Relaxed structures from a DFT study of rutile TiO2 with 2 Al for Ti and 1 O vacancy in 8 formula units; lowest arrangement found, (100) film at +2% biaxial strain

They can include metastable forms, forms that only their symmetry keeps from distorting, and reference structures, such as a clean host or a free molecule. Many lattices were held, and may come from another functional. Learned potentials proposed many of the starting structures, and made any amorphous part.

A crystal, started in the rutile structure (2 Al, 15 O and 6 Ti atoms), relaxed in PBEsol while clamped as a (100) film:
23
Lattice="4.5222 4.7259 0.0323 4.3676 -4.5525 -0.0002 -4.4658 -0.1076 -6.03" pbc="T T T"
O -1.363 -1.537 -5.985
O 1.276 -3.247 -5.873
Ti -0.118 -0.203 -5.926
O -1.29 3.087 -5.943
Ti 0.013 4.5 -5.938
Al 2.162 2.19 -4.746
O 3.549 0.914 -4.538
O 1.008 3.684 -4.525
Al 2.195 -2.325 -4.412
O 0.887 -0.917 -4.43
O -0.848 0.83 -4.437
O 1.582 1.628 -3.056
O 1.278 -3.229 -3.033
O 3.118 -1.418 -3.029
Ti 4.387 -0.076 -2.981
Ti 0.334 0.299 -3.016
O 3.577 -3.7 -1.557
Ti 2.048 -2.457 -1.583
O 0.889 -0.874 -1.571
O 5.373 -0.858 -1.5
O 3.557 0.904 -1.494
Ti 2.194 2.208 -1.177
O 5.78 1.467 -0.067

A crystal, started in the rutile structure (2 Al, 15 O and 6 Ti atoms), relaxed in r2SCAN+rVV10 while clamped as a (100) film:
23
Lattice="4.4997 4.703 0.0336 4.3615 -4.5459 -0.0012 -4.4529 -0.1009 -6.0423" pbc="T T T"
O -1.359 -1.535 -6.005
Ti 0.002 4.49 -5.95
O 1.277 -3.237 -5.889
Ti -0.115 -0.195 -5.943
O -1.294 3.078 -5.936
Al 2.153 2.183 -4.753
O 3.534 0.912 -4.543
O 1.007 3.67 -4.529
Al 2.188 -2.325 -4.421
O 0.879 -0.927 -4.438
O -0.858 0.822 -4.445
O 1.57 1.615 -3.068
O 1.278 -3.221 -3.043
O 3.108 -1.424 -3.038
Ti 4.384 -0.078 -2.999
Ti 0.325 0.286 -3.029
O 3.565 -3.704 -1.557
Ti 2.051 -2.448 -1.584
O 0.878 -0.88 -1.572
O 5.367 -0.86 -1.505
O 3.546 0.899 -1.496
Ti 2.189 2.202 -1.184
O 5.76 1.453 -0.053

A crystal, started in the rutile structure (2 Al, 15 O and 6 Ti atoms), relaxed in LDA while clamped as a (100) film:
23
Lattice="4.4649 4.6703 0.0281 4.3293 -4.5176 -0.0011 -4.4159 -0.0951 -5.9855" pbc="T T T"
O -1.346 -1.524 -5.964
Ti -0.102 -0.186 -5.899
O -1.28 3.059 -5.893
Ti 0.009 4.461 -5.908
O 1.26 -3.221 -5.827
Al 2.14 2.17 -4.712
O 3.508 0.901 -4.501
O 0.999 3.65 -4.491
Al 2.174 -2.309 -4.379
O 0.879 -0.913 -4.398
O -0.846 0.821 -4.407
O 1.265 -3.205 -3.009
O 3.088 -1.415 -3.001
Ti 4.356 -0.066 -2.975
Ti 0.324 0.289 -3.002
O 1.562 1.612 -3.033
Ti 2.048 -2.422 -1.567
O 0.878 -0.869 -1.557
O 3.542 -3.679 -1.543
O 5.324 -0.857 -1.489
O 3.516 0.889 -1.484
Ti 2.163 2.181 -1.174
O 5.708 1.434 -0.066
